Relaxed structures: I4/mmm Ca4Bi2O(001) on P2/c ScTaO4(11-1)

4 cells of Ca4Bi2O(001) on 2 of ScTaO4(11-1), with [1-10] along [101]; the film is strained by +4.3% and −0.4% in the plane and −0.7% along its normal. The learned potential PET-MAD placed the film on the substrate, for up to three pairs of terminations. DFT then relaxed up to 6 Å on each side of the interface, with the rest of the substrate held and the rest of the film rigid, and the same atoms of each slab alone.

The interface (24 Bi, 48 Ca, 108 O, 24 Sc and 24 Ta atoms), relaxed in r2SCAN+rVV10:
228
Lattice="6.9225 0 0 -0.4368 13.3815 0 0 0 56" pbc="T T F"
O 1.936 0.581 7.612
O 5.179 7.272 7.612
O 4.619 0.697 7.724
O 0.94 7.388 7.724
O 0.044 2.716 7.85
O 3.287 9.407 7.85
O 3 3.195 8.396
O 6.243 9.886 8.396
Sc 5.053 2.592 8.456
O 5.248 4.783 8.489
Sc 1.373 9.283 8.456
O 1.569 11.474 8.489
Ta 6.659 6.241 8.576
Ta 2.979 12.932 8.576
Ta 1.483 2.024 8.724
Ta 4.726 8.715 8.724
Sc 3.284 5.258 8.953
Sc 6.527 11.949 8.953
O 1.188 5.183 9.334
O 4.431 11.873 9.334
O 0.154 0.531 9.627
O 3.397 7.222 9.627
O 2.951 0.703 9.956
O 6.193 7.393 9.956
O 5.247 2.498 10.489
O 1.568 9.188 10.489
O 1.092 2.63 10.652
O 4.335 9.32 10.652
O 3.421 4.621 10.884
O -0.259 11.312 10.884
Ta 6.701 1.195 11.42
Sc 1.351 4.528 11.383
Ta 3.021 7.886 11.42
Sc 4.593 11.219 11.383
O 6.254 5.051 11.56
O 2.574 11.742 11.56
O 1.575 6.685 11.737
O 4.818 13.375 11.737
Ta 4.854 3.837 11.89
Ta 1.175 10.527 11.89
Sc 3.242 0.51 11.952
Sc 6.485 7.201 11.952
O 1.181 0.402 12.405
O 4.424 7.092 12.405
O 3.424 2.443 12.634
O -0.255 9.134 12.634
O 6.209 2.551 12.823
O 2.53 9.242 12.823
O 1.587 4.384 13.498
O 4.83 11.075 13.498
O 4.369 4.505 13.692
O 0.69 11.196 13.692
O 6.633 6.528 13.931
O 2.953 13.218 13.931
Ta 2.978 3.083 14.445
Sc 4.6 6.429 14.444
Ta 6.221 9.773 14.445
Sc 0.92 13.12 14.444
O 6.246 0.243 14.581
O 2.566 6.934 14.581
O 1.55 1.879 14.745
O 4.793 8.569 14.745
Sc 6.439 2.383 14.882
Ta 1.138 5.73 14.881
Sc 2.76 9.074 14.882
Ta 4.381 12.42 14.881
O 4.406 2.285 15.395
O 0.727 8.975 15.395
O 6.67 4.307 15.635
O 2.99 10.998 15.635
O 2.529 4.428 15.828
O 5.772 11.119 15.828
O 4.83 6.261 16.503
O 1.15 12.951 16.503
O 0.69 6.382 16.697
O 3.932 13.073 16.697
O 6.633 1.714 16.937
O 2.953 8.404 16.937
Sc 4.6 1.615 17.45
Ta 6.221 4.959 17.451
Sc 0.92 8.306 17.45
Ta 2.541 11.65 17.451
O 2.566 2.119 17.587
O 5.809 8.81 17.587
O 4.793 3.755 17.751
O 1.113 10.446 17.751
Ta 1.138 0.915 17.887
Sc 2.76 4.26 17.887
Ta 4.381 7.606 17.887
Sc 6.003 10.951 17.887
O 0.727 4.161 18.401
O 3.969 10.852 18.401
O 2.99 6.184 18.64
O 6.233 12.874 18.64
O 5.772 6.305 18.834
O 2.093 12.995 18.834
O 4.826 1.463 19.531
O 1.135 8.118 19.496
O 0.675 1.561 19.714
O 3.961 8.261 19.697
O 6.173 10.3 19.934
O 2.951 3.586 19.964
Ta 6.148 0.179 20.444
Sc 0.9 3.517 20.411
O 5.789 3.983 20.549
Ta 2.614 6.797 20.46
Sc 4.141 10.185 20.465
O 2.119 10.697 20.577
O 1.162 5.64 20.695
Ta 0.677 9.466 20.839
O 4.304 12.336 20.79
Sc 6.052 6.248 20.863
Sc 2.255 12.783 20.926
Ta 4.378 2.836 20.966
O 4.033 6.065 21.451
O 0.188 12.713 21.471
O 2.905 1.343 21.653
O 6.28 8.127 21.703
O 2.166 8.204 21.769
O 5.696 1.45 21.914
O 1.097 3.381 22.46
O 4.357 10.03 22.527
O 6.409 5.486 22.676
O 0.355 10.153 22.665
O 3.993 3.462 22.775
O 2.39 12.051 23.092
Ta 2.29 1.959 23.403
Sc 0.245 12.031 23.434
Sc 4.577 5.348 23.576
Ta 6.046 8.755 23.638
O 2.36 5.846 23.686
Sc 2.564 7.918 23.691
O 0.899 0.757 23.814
Ta 0.834 4.744 23.872
O 4.624 7.461 23.874
Sc 5.657 1.224 24.031
Ta 3.778 11.109 23.981
O 5.132 12.655 24.016
O 0.602 7.91 24.291
O 3.686 1.403 24.528
O 5.702 10.396 24.673
O 1.734 3.24 24.793
O 2.917 9.609 24.783
O 6.154 4.767 24.942
Ca 2.795 2.145 26.607
Ca 5.853 11.771 26.77
Ca 2.51 8.811 26.972
Bi 2.424 12.099 26.953
Bi 6.215 1.888 27.093
Ca 6.064 5.366 27.061
Bi 2.651 5.453 27.163
Bi 5.977 8.606 27.345
Ca 1.072 0.316 29.399
Ca 4.527 0.31 29.421
Ca 0.986 3.631 29.471
Ca 4.406 3.629 29.496
O 6.107 5.279 29.52
Ca 0.858 7.006 29.525
Ca 4.296 7.011 29.535
O 2.52 8.715 29.527
Ca 0.732 10.348 29.504
Ca 4.228 10.341 29.527
O 5.889 12.003 29.466
O 2.743 1.982 29.571
Bi 6.211 1.978 31.75
Bi 2.641 5.324 31.75
Bi 5.993 8.669 31.75
Bi 2.423 12.014 31.75
Ca 2.748 1.976 32.104
Ca 6.1 5.321 32.104
Ca 2.529 8.667 32.104
Ca 5.881 12.012 32.104
Ca 6.207 1.978 34.978
Ca 2.637 5.323 34.978
Ca 5.989 8.668 34.978
Ca 2.419 12.014 34.978
Bi 2.746 1.978 35.333
Bi 6.098 5.324 35.333
Bi 2.527 8.669 35.333
Bi 5.879 12.014 35.333
Ca 1.071 0.305 37.628
Ca 4.534 0.304 37.627
O 6.209 1.979 37.628
Ca 0.964 3.649 37.627
Ca 4.423 3.65 37.628
O 2.638 5.324 37.628
Ca 0.852 6.995 37.628
Ca 4.316 6.995 37.627
O 5.99 8.669 37.628
Ca 0.745 10.34 37.627
Ca 4.204 10.341 37.628
O 2.42 12.015 37.628
Bi 2.75 1.978 39.922
Bi 6.102 5.324 39.922
Bi 2.532 8.669 39.922
Bi 5.884 12.014 39.922
Ca 6.209 1.976 40.276
Ca 2.639 5.321 40.276
Ca 5.991 8.667 40.276
Ca 2.42 12.012 40.276
Ca 2.746 1.978 43.151
Ca 6.098 5.323 43.151
Ca 2.528 8.668 43.151
Ca 5.88 12.014 43.151
Bi 6.207 1.978 43.505
Bi 2.636 5.324 43.505
Bi 5.988 8.669 43.505
Bi 2.418 12.014 43.505
Ca 1.071 0.304 45.794
Ca 4.532 0.305 45.805
Ca 0.962 3.65 45.805
Ca 4.423 3.65 45.794
Ca 0.852 6.995 45.794
Ca 4.314 6.995 45.805
Ca 0.744 10.341 45.805
Ca 4.204 10.341 45.794
O 2.747 1.977 45.858
O 6.099 5.323 45.858
O 2.528 8.668 45.858
O 5.88 12.014 45.858
Bi 6.206 1.977 48.157
Bi 2.636 5.322 48.157
Bi 5.988 8.668 48.157
Bi 2.417 12.013 48.157
Ca 2.75 1.977 48.284
Ca 6.102 5.322 48.284
Ca 2.531 8.667 48.284
Ca 5.883 12.013 48.284

The strained slab of I4/mmm Ca4Bi2O(001) alone (24 Bi, 48 Ca and 12 O atoms), relaxed in r2SCAN+rVV10:
84
Lattice="6.9225 0 0 -0.4368 13.3815 0 0 0 34.56" pbc="T T F"
Ca 2.783 1.979 6.617
Ca 6.135 5.324 6.618
Ca 2.563 8.669 6.618
Ca 5.916 12.014 6.617
Bi 6.243 1.979 6.772
Bi 2.672 5.324 6.772
Bi 6.023 8.669 6.772
Bi 2.454 12.015 6.772
Ca 1.106 0.306 9.107
Ca 4.567 0.306 9.097
O 2.781 1.979 9.052
Ca 0.998 3.65 9.097
Ca 4.458 3.652 9.107
O 6.133 5.324 9.053
Ca 0.886 6.997 9.109
Ca 4.348 6.997 9.098
O 2.563 8.669 9.055
Ca 0.777 10.343 9.098
Ca 4.238 10.342 9.108
O 5.915 12.015 9.053
Bi 6.243 1.98 11.408
Bi 2.673 5.325 11.408
Bi 6.025 8.671 11.408
Bi 2.455 12.016 11.408
Ca 2.78 1.978 11.762
Ca 6.132 5.323 11.762
Ca 2.561 8.668 11.762
Ca 5.913 12.014 11.762
Ca 6.239 1.979 14.636
Ca 2.669 5.324 14.636
Ca 6.021 8.67 14.636
Ca 2.45 12.015 14.636
Bi 2.777 1.98 14.99
Bi 6.129 5.325 14.99
Bi 2.559 8.671 14.99
Bi 5.911 12.016 14.99
Ca 1.103 0.306 17.286
Ca 4.566 0.305 17.285
O 6.24 1.98 17.285
Ca 0.996 3.651 17.285
Ca 4.455 3.651 17.286
O 2.67 5.326 17.285
Ca 0.884 6.997 17.286
Ca 4.348 6.996 17.285
O 6.022 8.671 17.285
Ca 0.777 10.341 17.285
Ca 4.236 10.342 17.286
O 2.452 12.016 17.285
Bi 2.782 1.98 19.58
Bi 6.134 5.325 19.58
Bi 2.564 8.671 19.58
Bi 5.916 12.016 19.58
Ca 6.241 1.978 19.934
Ca 2.67 5.323 19.934
Ca 6.022 8.668 19.934
Ca 2.452 12.014 19.934
Ca 2.778 1.979 22.809
Ca 6.13 5.324 22.809
Ca 2.56 8.67 22.809
Ca 5.912 12.015 22.809
Bi 6.239 1.98 23.163
Bi 2.668 5.325 23.163
Bi 6.02 8.671 23.163
Bi 2.45 12.016 23.163
Ca 1.103 0.306 25.452
Ca 4.564 0.306 25.463
O 2.778 1.979 25.516
Ca 0.994 3.651 25.463
Ca 4.455 3.651 25.452
O 6.131 5.324 25.516
Ca 0.884 6.997 25.452
Ca 4.346 6.997 25.463
O 2.56 8.67 25.516
Ca 0.775 10.342 25.463
Ca 4.236 10.342 25.452
O 5.912 12.015 25.516
Bi 6.238 1.979 27.815
Bi 2.667 5.324 27.815
Bi 6.02 8.669 27.815
Bi 2.449 12.015 27.815
Ca 2.782 1.978 27.942
Ca 6.134 5.324 27.942
Ca 2.563 8.669 27.942
Ca 5.915 12.014 27.942
